Relaxed structures: I41/amd Sn(110) on P6222 NbSi2(0001)

6 cells of Sn(110) on 4 of NbSi2(0001), with [1-10] along [1-100]; the film is strained by +0.4% and +0.1% in the plane and −0.1% along its normal. The learned potential PET-MAD placed the film on the substrate, for up to three pairs of terminations. DFT then relaxed up to 6 Å on each side of the interface, with the rest of the substrate held and the rest of the film rigid, and the same atoms of each slab alone.

The interface (Nb24Si48Sn36), relaxed in r2SCAN+rVV10:
108
Lattice="0 8.2871 0 -9.5691 0 0 0 0 38.4" pbc="T T F"
Si -4.846 1.371 7.406
Si -0.061 1.371 7.406
Si -7.123 2.779 7.404
Si -2.338 2.779 7.404
Si -7.238 5.514 7.406
Si -2.454 5.514 7.406
Si -9.515 6.922 7.404
Si -4.73 6.922 7.404
Nb -7.176 0.003 7.466
Nb -2.391 0.003 7.466
Nb -9.568 4.147 7.466
Nb -4.784 4.147 7.466
Si -5.931 0.658 9.587
Si -1.146 0.658 9.587
Nb -8.377 2.074 9.602
Nb -3.592 2.074 9.602
Si -6.039 3.492 9.584
Si -1.254 3.492 9.584
Si -8.323 4.801 9.587
Si -3.539 4.801 9.587
Nb -5.985 6.218 9.602
Nb -1.2 6.218 9.602
Si -8.431 7.636 9.584
Si -3.646 7.636 9.584
Si -8.422 0.657 11.77
Si -3.637 0.657 11.77
Nb -5.981 2.074 11.769
Nb -1.196 2.074 11.769
Si -8.321 3.491 11.773
Si -3.537 3.491 11.773
Si -6.029 4.801 11.77
Si -1.245 4.801 11.77
Nb -8.373 6.218 11.769
Nb -3.588 6.218 11.769
Si -5.929 7.635 11.773
Si -1.144 7.635 11.773
Nb -7.182 0 13.962
Nb -2.389 0.002 13.964
Si -4.785 1.319 13.953
Si -0.004 1.315 13.972
Si -7.186 2.823 13.961
Si -2.385 2.832 13.967
Nb -4.785 4.146 13.96
Nb -0.002 4.145 13.968
Si -7.186 5.457 13.962
Si -2.383 5.467 13.966
Si -4.782 6.973 13.954
Si -0.002 6.971 13.974
Si -5.923 0.679 16.134
Nb -3.594 2.069 16.142
Si -6.053 3.472 16.135
Si -3.518 4.813 16.143
Nb -5.978 6.219 16.135
Si -3.647 7.615 16.144
Si -1.137 0.654 16.184
Nb -8.382 2.081 16.167
Si -1.255 3.488 16.187
Si -8.318 4.805 16.181
Nb -1.19 6.211 16.184
Si -8.437 7.635 16.175
Si -3.596 0.591 18.339
Nb -5.975 2.078 18.27
Nb -1.26 2.062 18.314
Si -3.631 3.538 18.323
Si -5.954 4.746 18.311
Nb -8.307 6.232 18.307
Nb -3.618 6.206 18.278
Si -5.98 7.699 18.317
Si -8.346 0.634 18.383
Si -8.402 3.52 18.419
Si -1.175 4.77 18.448
Si -1.218 7.657 18.423
Sn -5.799 6.227 20.55
Sn -3.981 2.058 20.579
Sn -7.295 2.152 20.762
Sn -2.492 6.18 20.824
Sn -0.757 2.069 21.031
Sn -9.066 6.188 20.96
Sn -4.965 0.012 22.653
Sn -6.463 4.218 22.745
Sn -8.148 0.063 22.79
Sn -3.366 4.091 22.759
Sn -1.736 8.247 22.856
Sn -0.164 4.16 22.967
Sn -4.179 6.267 24.846
Sn -8.863 2.06 24.913
Sn -5.692 2.063 24.852
Sn -2.539 2.105 24.892
Sn -7.322 6.207 24.881
Sn -0.982 6.248 24.927
Sn -6.528 0.017 26.927
Sn -3.338 0.017 26.927
Sn -0.148 0.017 26.927
Sn -8.122 4.16 26.927
Sn -4.933 4.16 26.927
Sn -1.743 4.16 26.927
Sn -7.323 2.089 29.05
Sn -4.133 2.089 29.05
Sn -0.944 2.089 29.05
Sn -8.918 6.233 29.05
Sn -5.728 6.233 29.05
Sn -2.539 6.233 29.05
Sn -8.111 0.011 31.03
Sn -4.921 0.011 31.03
Sn -1.732 0.011 31.03
Sn -6.516 4.155 31.03
Sn -3.326 4.155 31.03
Sn -0.137 4.155 31.03

The strained slab of I41/amd Sn(110) alone (Sn36), relaxed in r2SCAN+rVV10:
36
Lattice="0 8.2871 0 -9.5691 0 0 0 0 24" pbc="T T F"
Sn -6.735 1.73 6.858
Sn -3.544 1.728 6.856
Sn -0.354 1.73 6.858
Sn -8.329 5.874 6.858
Sn -5.14 5.873 6.857
Sn -1.949 5.871 6.856
Sn -6.691 3.968 8.809
Sn -3.502 3.966 8.808
Sn -0.311 3.968 8.81
Sn -8.286 8.112 8.81
Sn -5.096 8.11 8.809
Sn -1.906 8.109 8.808
Sn -8.465 1.981 10.985
Sn -5.275 1.981 10.984
Sn -2.085 1.981 10.983
Sn -6.87 6.125 10.984
Sn -3.68 6.125 10.983
Sn -0.491 6.125 10.984
Sn -6.58 0.051 13.007
Sn -3.39 0.051 13.007
Sn -0.2 0.051 13.007
Sn -8.175 4.195 13.007
Sn -4.985 4.195 13.007
Sn -1.795 4.195 13.007
Sn -7.375 2.123 15.129
Sn -4.186 2.123 15.129
Sn -0.996 2.123 15.129
Sn -8.97 6.267 15.129
Sn -5.78 6.267 15.129
Sn -2.591 6.267 15.129
Sn -8.163 0.045 17.109
Sn -4.973 0.045 17.109
Sn -1.784 0.045 17.109
Sn -6.568 4.189 17.109
Sn -3.379 4.189 17.109
Sn -0.189 4.189 17.109
